Relaxed structures: Cu2MoSe4

Sheets with different numbers of (001) layers were taken from layered Cu2MoSe4, stacked as in the bulk. Indices refer to the conventional cell of the ordered crystal (I-42m). Each sheet stands free in vacuum, and its atoms and in-plane lattice relaxed.

A sheet of Cu2MoSe4 (I-42m), 1 layer, relaxed in r2SCAN+rVV10:
7
Lattice="5.5029 0 0 0 5.5029 0 0 0 15.8834" pbc="T T F"
Se 1.344 1.344 6.54
Se 4.159 4.159 6.54
Mo 0 0 7.942
Cu 2.751 0 7.942
Cu 0 2.751 7.942
Se 4.159 1.344 9.343
Se 1.344 4.159 9.343

A sheet of Cu2MoSe4 (I-42m), 1 layer, relaxed in rVV10:
7
Lattice="5.5818 0 0 0 5.5818 0 0 0 15.8834" pbc="T T F"
Se 1.359 1.359 6.505
Se 4.223 4.223 6.505
Mo 0 0 7.942
Cu 2.791 0 7.942
Cu 0 2.791 7.942
Se 4.223 1.359 9.379
Se 1.359 4.223 9.379

A sheet of Cu2MoSe4 (I-42m), 2 layers, relaxed in r2SCAN+rVV10:
14
Lattice="5.501 0 0 0 5.501 0 0 0 21.2587" pbc="T T F"
Se 1.348 1.348 6.537
Se 4.153 4.153 6.537
Mo 0 0 7.928
Cu 2.75 0 7.943
Cu 0 2.75 7.943
Se 4.163 1.338 9.346
Se 1.338 4.163 9.346
Se 1.412 1.412 11.913
Se 4.089 4.089 11.913
Cu 2.75 0 13.316
Cu 0 2.75 13.316
Mo 2.75 2.75 13.331
Se 4.099 1.402 14.721
Se 1.402 4.099 14.721

A sheet of Cu2MoSe4 (I-42m), 2 layers, relaxed in rVV10:
14
Lattice="5.5812 0 0 0 5.5812 0 0 0 21.2587" pbc="T T F"
Se 1.365 1.365 6.498
Se 4.216 4.216 6.498
Mo 0 0 7.922
Cu 2.791 0 7.939
Cu 0 2.791 7.939
Se 4.229 1.352 9.379
Se 1.352 4.229 9.379
Se 1.438 1.438 11.88
Se 4.143 4.143 11.88
Cu 2.791 0 13.32
Cu 0 2.791 13.32
Mo 2.791 2.791 13.337
Se 4.155 1.426 14.76
Se 1.426 4.155 14.76

A sheet of Cu2MoSe4 (I-42m), 3 layers, relaxed in r2SCAN+rVV10:
21
Lattice="5.5004 0 0 0 5.5004 0 0 0 26.634" pbc="T T F"
Se 1.349 1.349 6.541
Se 4.152 4.152 6.541
Mo 0 0 7.931
Cu 2.75 0 7.947
Cu 0 2.75 7.947
Se 4.163 1.338 9.35
Se 1.338 4.163 9.35
Se 1.407 1.407 11.912
Se 4.094 4.094 11.912
Cu 2.75 0 13.317
Cu 0 2.75 13.317
Mo 2.75 2.75 13.317
Se 4.094 1.407 14.722
Se 1.407 4.094 14.722
Se 1.338 1.338 17.284
Se 4.163 4.163 17.284
Mo 0 0 18.703
Cu 2.75 0 18.687
Cu 0 2.75 18.687
Se 4.152 1.349 20.093
Se 1.349 4.152 20.093

A sheet of Cu2MoSe4 (I-42m), 3 layers, relaxed in rVV10:
21
Lattice="5.5824 0 0 0 5.5824 0 0 0 26.634" pbc="T T F"
Se 1.365 1.365 6.502
Se 4.217 4.217 6.502
Mo 0 0 7.924
Cu 2.791 0 7.943
Cu 0 2.791 7.943
Se 4.231 1.352 9.382
Se 1.352 4.231 9.382
Se 1.432 1.432 11.875
Se 4.15 4.15 11.875
Cu 2.791 0 13.317
Cu 0 2.791 13.317
Mo 2.791 2.791 13.317
Se 4.15 1.432 14.759
Se 1.432 4.15 14.759
Se 1.352 1.352 17.252
Se 4.231 4.231 17.252
Mo 0 0 18.71
Cu 2.791 0 18.691
Cu 0 2.791 18.691
Se 4.217 1.365 20.132
Se 1.365 4.217 20.132

A sheet of Cu2MoSe4 (I-42m), 4 layers, relaxed in r2SCAN+rVV10:
28
Lattice="5.5013 0 0 0 5.5013 0 0 0 32.0093" pbc="T T F"
Se 1.349 1.349 6.547
Se 4.153 4.153 6.547
Mo 0 0 7.937
Cu 2.751 0 7.953
Cu 0 2.751 7.953
Se 4.163 1.338 9.355
Se 1.338 4.163 9.355
Se 1.407 1.407 11.916
Se 4.095 4.095 11.916
Cu 2.751 0 13.321
Cu 0 2.751 13.321
Mo 2.751 2.751 13.32
Se 4.094 1.407 14.726
Se 1.407 4.094 14.726
Se 1.343 1.343 17.283
Se 4.158 4.158 17.283
Mo 0 0 18.689
Cu 2.751 0 18.688
Cu 0 2.751 18.688
Se 4.157 1.344 20.093
Se 1.344 4.157 20.093
Se 1.413 1.413 22.654
Se 4.089 4.089 22.654
Cu 2.751 0 24.056
Cu 0 2.751 24.056
Mo 2.751 2.751 24.072
Se 4.099 1.402 25.462
Se 1.402 4.099 25.462

A sheet of Cu2MoSe4 (I-42m), 4 layers, relaxed in rVV10:
28
Lattice="5.5821 0 0 0 5.5821 0 0 0 32.0093" pbc="T T F"
Se 1.366 1.366 6.501
Se 4.217 4.217 6.501
Mo 0 0 7.923
Cu 2.791 0 7.941
Cu 0 2.791 7.941
Se 4.23 1.352 9.381
Se 1.352 4.23 9.381
Se 1.432 1.432 11.877
Se 4.151 4.151 11.877
Cu 2.791 0 13.319
Cu 0 2.791 13.319
Mo 2.791 2.791 13.317
Se 4.149 1.433 14.761
Se 1.433 4.149 14.761
Se 1.358 1.358 17.248
Se 4.224 4.224 17.248
Mo 0 0 18.692
Cu 2.791 0 18.69
Cu 0 2.791 18.69
Se 4.223 1.36 20.132
Se 1.36 4.223 20.132
Se 1.439 1.439 22.628
Se 4.143 4.143 22.628
Cu 2.791 0 24.068
Cu 0 2.791 24.068
Mo 2.791 2.791 24.086
Se 4.157 1.425 25.508
Se 1.425 4.157 25.508
